Relaxed crystal structures

Li2CaPaF8 (I-4), relaxed in r2SCAN+rVV10:
{"group": "I-4", "cell": {"a": 5.201, "c": 10.995}, "sites": [["Li", "2a", 0, 0, 0], ["Li", "2c", 0, 0.5, 0.25], ["Ca", "2b", 0, 0, 0.5], ["Pa", "2d", 0, 0.5, 0.75], ["F", "8g", 0.1576, 0.2747, 0.9174], ["F", "8g", 0.1597, 0.7775, 0.3272]]}

LiCaAlF6 (P-31c), relaxed in r2SCAN+rVV10:
{"group": "P-31c", "cell": {"a": 4.965, "c": 9.61}, "sites": [["Ca", "2b", 0, 0, 0], ["Li", "2c", "1/3", "2/3", 0.25], ["Al", "2d", "2/3", "1/3", 0.25], ["F", "12i", 0.3753, 0.0271, 0.143]]}

LiCaSi2 (Pnma), relaxed in r2SCAN+rVV10:
{"group": "Pnma", "cell": {"a": 6.784, "b": 4.238, "c": 11.121}, "sites": [["Ca", "4c", 0.1388, 0.75, 0.1445], ["Li", "4c", 0.6292, 0.75, 0.0572], ["Si", "4c", 0.9674, 0.25, 0.3334], ["Si", "4c", 0.3102, 0.25, 0.3545]]}

LiCaB3As (I4/mmm), relaxed in r2SCAN+rVV10:
{"group": "I4/mmm", "cell": {"a": 4.141, "c": 19.064}, "sites": [["B", "8i", 0.2985, 0, 0], ["B", "4e", 0, 0, 0.0646], ["As", "4e", 0, 0, 0.1709], ["Ca", "4e", 0, 0, 0.3976], ["Li", "4d", 0, 0.5, 0.25]]}

CaB3Te (I4/mmm), relaxed in r2SCAN+rVV10:
{"group": "I4/mmm", "cell": {"a": 4.16, "c": 19.718}, "sites": [["B", "8i", 0.2987, 0, 0], ["B", "4e", 0, 0, 0.0615], ["Te", "4e", 0, 0, 0.1738], ["Ca", "4e", 0, 0, 0.3968]]}

Li2CaB6Te2 (Aea2), relaxed in r2SCAN+rVV10:
{"group": "Aea2", "cell": {"a": 5.982, "b": 5.982, "c": 19.77}, "sites": [["B", "8b", 0.1549, 0.143, 0], ["B", "8b", 0.857, 0.1549, 0], ["B", "4a", 0, 0, 0.0612], ["B", "4a", 0, 0, 0.9394], ["Te", "4a", 0, 0, 0.1774], ["Te", "4a", 0, 0, 0.8276], ["Ca", "4a", 0, 0, 0.398], ["Li", "8b", 0.1773, 0.3227, 0.105]]}

Li2CaB6Te2 (Cm), relaxed in r2SCAN+rVV10:
{"group": "Cm", "cell": {"a": 20.6, "b": 4.195, "c": 4.211, "beta": 101.43}, "sites": [["Li", "2a", 0, 0, 0], ["Li", "2a", 0.3595, 0, 0.7185], ["Ca", "2a", 0.1692, 0, 0.7491], ["B", "2a", 0.6944, 0, 0.2675], ["B", "2a", 0.7534, 0, 0.0227], ["B", "2a", 0.7553, 0, 0.6217], ["B", "2a", 0.813, 0, 0.3691], ["B", "4b", 0.2539, 0.2019, 0.3231], ["Te", "2a", 0.585, 0, 0.2361], ["Te", "2a", 0.9215, 0, 0.4257]]}

Li10Ca9B48Te2F10 (P4/mmm), no spin, relaxed in r2SCAN+rVV10:
{"group": "P4/mmm", "cell": {"a": 4.117, "c": 49.975}, "sites": [["Ca", "1c", 0.5, 0.5, 0], ["Ca", "2h", 0.5, 0.5, 0.0823], ["Ca", "2h", 0.5, 0.5, 0.1647], ["Ca", "2h", 0.5, 0.5, 0.2468], ["Ca", "2h", 0.5, 0.5, 0.3287], ["B", "8s", 0.2984, 0, 0.0413], ["B", "8s", 0.2984, 0, 0.124], ["B", "8s", 0.2984, 0, 0.2067], ["B", "8s", 0.2989, 0, 0.2893], ["B", "2g", 0, 0, 0.0167], ["B", "2g", 0, 0, 0.066], ["B", "2g", 0, 0, 0.0994], ["B", "2g", 0, 0, 0.1487], ["B", "2g", 0, 0, 0.1821], ["B", "2g", 0, 0, 0.2314], ["B", "2g", 0, 0, 0.2648], ["B", "2g", 0, 0, 0.3138], ["Te", "2g", 0, 0, 0.3579], ["Li", "2g", 0, 0, 0.4232], ["Li", "2h", 0.5, 0.5, 0.4227], ["F", "4i", 0, 0.5, 0.4218], ["F", "2g", 0, 0, 0.4612], ["F", "2h", 0.5, 0.5, 0.4611], ["Li", "4i", 0, 0.5, 0.4609], ["Li", "1b", 0, 0, 0.5], ["Li", "1d", 0.5, 0.5, 0.5], ["F", "2e", 0, 0.5, 0.5]]}

NaLi3Ca3B21AsF (P4/mmm), relaxed in r2SCAN+rVV10:
{"group": "P4/mmm", "cell": {"a": 4.16, "c": 37.198}, "sites": [["Ca", "2h", 0.5, 0.5, 0.0558], ["Ca", "2h", 0.5, 0.5, 0.1673], ["Ca", "2h", 0.5, 0.5, 0.2784], ["Na", "2h", 0.5, 0.5, 0.3785], ["B", "4l", 0.2979, 0, 0], ["B", "8s", 0.2979, 0, 0.111], ["B", "8s", 0.2979, 0, 0.2221], ["B", "8s", 0.2989, 0, 0.3328], ["B", "2g", 0, 0, 0.0331], ["B", "2g", 0, 0, 0.0779], ["B", "2g", 0, 0, 0.1442], ["B", "2g", 0, 0, 0.189], ["B", "2g", 0, 0, 0.2552], ["B", "2g", 0, 0, 0.3001], ["B", "2g", 0, 0, 0.3651], ["As", "2g", 0, 0, 0.4206], ["Li", "4i", 0, 0.5, 0.4478], ["Li", "1b", 0, 0, 0.5], ["Li", "1d", 0.5, 0.5, 0.5], ["F", "2e", 0, 0.5, 0.5]]}

Rb2Li10Ca7B48F12 (P4/mmm), relaxed in r2SCAN+rVV10:
{"group": "P4/mmm", "cell": {"a": 4.13, "c": 46.441}, "sites": [["Ca", "1c", 0.5, 0.5, 0], ["Ca", "2h", 0.5, 0.5, 0.0889], ["Ca", "2h", 0.5, 0.5, 0.1779], ["Ca", "2h", 0.5, 0.5, 0.2667], ["Rb", "2h", 0.5, 0.5, 0.3599], ["B", "8s", 0.2982, 0, 0.0445], ["B", "8s", 0.2982, 0, 0.1335], ["B", "8s", 0.2982, 0, 0.2224], ["B", "8s", 0.3003, 0, 0.3108], ["B", "2g", 0, 0, 0.018], ["B", "2g", 0, 0, 0.071], ["B", "2g", 0, 0, 0.1069], ["B", "2g", 0, 0, 0.16], ["B", "2g", 0, 0, 0.1959], ["B", "2g", 0, 0, 0.2489], ["B", "2g", 0, 0, 0.2849], ["B", "2g", 0, 0, 0.3356], ["F", "2g", 0, 0, 0.3675], ["Li", "2g", 0, 0, 0.4129], ["Li", "2h", 0.5, 0.5, 0.4199], ["F", "4i", 0, 0.5, 0.4155], ["F", "2g", 0, 0, 0.4577], ["F", "2h", 0.5, 0.5, 0.4589], ["Li", "4i", 0, 0.5, 0.458], ["Li", "1b", 0, 0, 0.5], ["Li", "1d", 0.5, 0.5, 0.5], ["F", "2e", 0, 0.5, 0.5]]}

K2Li10Ca7B48F12 (P4/mmm), no spin, relaxed in r2SCAN+rVV10:
{"group": "P4/mmm", "cell": {"a": 4.127, "c": 46.253}, "sites": [["Ca", "1c", 0.5, 0.5, 0], ["Ca", "2h", 0.5, 0.5, 0.0893], ["Ca", "2h", 0.5, 0.5, 0.1785], ["Ca", "2h", 0.5, 0.5, 0.2677], ["K", "2h", 0.5, 0.5, 0.3579], ["B", "8s", 0.2983, 0, 0.0447], ["B", "8s", 0.2983, 0, 0.134], ["B", "8s", 0.2983, 0, 0.2233], ["B", "8s", 0.3003, 0, 0.3121], ["B", "2g", 0, 0, 0.018], ["B", "2g", 0, 0, 0.0713], ["B", "2g", 0, 0, 0.1073], ["B", "2g", 0, 0, 0.1606], ["B", "2g", 0, 0, 0.1967], ["B", "2g", 0, 0, 0.2499], ["B", "2g", 0, 0, 0.286], ["B", "2g", 0, 0, 0.3371], ["F", "2g", 0, 0, 0.3687], ["Li", "2g", 0, 0, 0.4128], ["Li", "2h", 0.5, 0.5, 0.4194], ["F", "4i", 0, 0.5, 0.4151], ["F", "2g", 0, 0, 0.4576], ["F", "2h", 0.5, 0.5, 0.4586], ["Li", "4i", 0, 0.5, 0.4577], ["Li", "1b", 0, 0, 0.5], ["Li", "1d", 0.5, 0.5, 0.5], ["F", "2e", 0, 0.5, 0.5]]}

RbLi5Ca3B21F6 (P4/mmm), relaxed in r2SCAN+rVV10:
{"group": "P4/mmm", "cell": {"a": 4.13, "c": 42.309}, "sites": [["Ca", "2h", 0.5, 0.5, 0.0488], ["Ca", "2h", 0.5, 0.5, 0.1464], ["Ca", "2h", 0.5, 0.5, 0.2439], ["Rb", "2h", 0.5, 0.5, 0.3462], ["B", "4l", 0.2982, 0, 0], ["B", "8s", 0.2982, 0, 0.0977], ["B", "8s", 0.2983, 0, 0.1953], ["B", "8s", 0.3003, 0, 0.2924], ["B", "2g", 0, 0, 0.0291], ["B", "2g", 0, 0, 0.0685], ["B", "2g", 0, 0, 0.1268], ["B", "2g", 0, 0, 0.1662], ["B", "2g", 0, 0, 0.2244], ["B", "2g", 0, 0, 0.2639], ["B", "2g", 0, 0, 0.3196], ["F", "2g", 0, 0, 0.3546], ["Li", "2g", 0, 0, 0.4045], ["Li", "2h", 0.5, 0.5, 0.4121], ["F", "4i", 0, 0.5, 0.4073], ["F", "2g", 0, 0, 0.4536], ["F", "2h", 0.5, 0.5, 0.4549], ["Li", "4i", 0, 0.5, 0.4539], ["Li", "1b", 0, 0, 0.5], ["Li", "1d", 0.5, 0.5, 0.5], ["F", "2e", 0, 0.5, 0.5]]}

Rb2Li8Ca7B54F8 (P4mm), relaxed in r2SCAN+rVV10:
{"group": "P4mm", "cell": {"a": 4.146, "c": 46.735}, "sites": [["Li", "2c", 0.5, 0, 0.0442], ["Ca", "1b", 0.5, 0.5, 0.1327], ["Ca", "1b", 0.5, 0.5, 0.2215], ["Ca", "1b", 0.5, 0.5, 0.3098], ["Ca", "1b", 0.5, 0.5, 0.9556], ["Ca", "1b", 0.5, 0.5, 0.8668], ["Ca", "1b", 0.5, 0.5, 0.7784], ["Ca", "1b", 0.5, 0.5, 0.6902], ["Rb", "1b", 0.5, 0.5, 0.4022], ["Rb", "1b", 0.5, 0.5, 0.5979], ["B", "4e", 0.2981, 0, -0.001], ["B", "4e", 0.2981, 0, 0.0894], ["B", "4e", 0.2981, 0, 0.1774], ["B", "4e", 0.298, 0, 0.2658], ["B", "4e", 0.3001, 0, 0.3536], ["B", "4e", 0.2981, 0, 0.911], ["B", "4e", 0.298, 0, 0.8226], ["B", "4e", 0.298, 0, 0.7342], ["B", "4e", 0.3002, 0, 0.6464], ["B", "1a", 0, 0, 0.0256], ["B", "1a", 0, 0, 0.0629], ["B", "1a", 0, 0, 0.1154], ["B", "1a", 0, 0, 0.1511], ["B", "1a", 0, 0, 0.2037], ["B", "1a", 0, 0, 0.2394], ["B", "1a", 0, 0, 0.2921], ["B", "1a", 0, 0, 0.3278], ["B", "1a", 0, 0, 0.3783], ["B", "1a", 0, 0, 0.973], ["B", "1a", 0, 0, 0.9373], ["B", "1a", 0, 0, 0.8847], ["B", "1a", 0, 0, 0.849], ["B", "1a", 0, 0, 0.7963], ["B", "1a", 0, 0, 0.7606], ["B", "1a", 0, 0, 0.7079], ["B", "1a", 0, 0, 0.6722], ["B", "1a", 0, 0, 0.6218], ["F", "1a", 0, 0, 0.4099], ["F", "1a", 0, 0, 0.5901], ["Li", "1a", 0, 0, 0.4555], ["Li", "1a", 0, 0, 0.5446], ["Li", "1b", 0.5, 0.5, 0.4615], ["Li", "1b", 0.5, 0.5, 0.5385], ["F", "2c", 0.5, 0, 0.4577], ["F", "2c", 0.5, 0, 0.5423], ["F", "1a", 0, 0, 0.5], ["F", "1b", 0.5, 0.5, 0.5], ["Li", "2c", 0.5, 0, 0.5]]}

Rb2Li6Ca3B24F8 (P4/mmm), relaxed in r2SCAN+rVV10:
{"group": "P4/mmm", "cell": {"a": 4.138, "c": 26.037}, "sites": [["Ca", "1c", 0.5, 0.5, 0], ["Ca", "2h", 0.5, 0.5, 0.1584], ["Rb", "2h", 0.5, 0.5, 0.3243], ["B", "8s", 0.2981, 0, 0.0793], ["B", "8s", 0.3002, 0, 0.237], ["B", "2g", 0, 0, 0.032], ["B", "2g", 0, 0, 0.1266], ["B", "2g", 0, 0, 0.1907], ["B", "2g", 0, 0, 0.2812], ["F", "2g", 0, 0, 0.338], ["Li", "2g", 0, 0, 0.4199], ["Li", "2h", 0.5, 0.5, 0.4309], ["F", "4i", 0, 0.5, 0.4239], ["F", "1b", 0, 0, 0.5], ["F", "1d", 0.5, 0.5, 0.5], ["Li", "2e", 0, 0.5, 0.5]]}
